Relaxed crystal structures

Ag2HgSiSe4 (I-42m), relaxed in PBEsol:
{"group": "I-42m", "cell": {"a": 5.835, "c": 11.8}, "sites": [["Ag", "4d", 0, 0.5, 0.25], ["Hg", "2a", 0, 0, 0], ["Si", "2b", 0, 0, 0.5], ["Se", "8i", 0.2215, 0.2215, 0.3813]]}

Li2SnSiS4 (I-42m), relaxed in PBEsol:
{"group": "I-42m", "cell": {"a": 6.427, "c": 7.458}, "sites": [["Li", "4d", 0, 0.5, 0.25], ["Sn", "2a", 0, 0, 0], ["Si", "2b", 0, 0, 0.5], ["S", "8i", 0.1929, 0.1929, 0.3371]]}
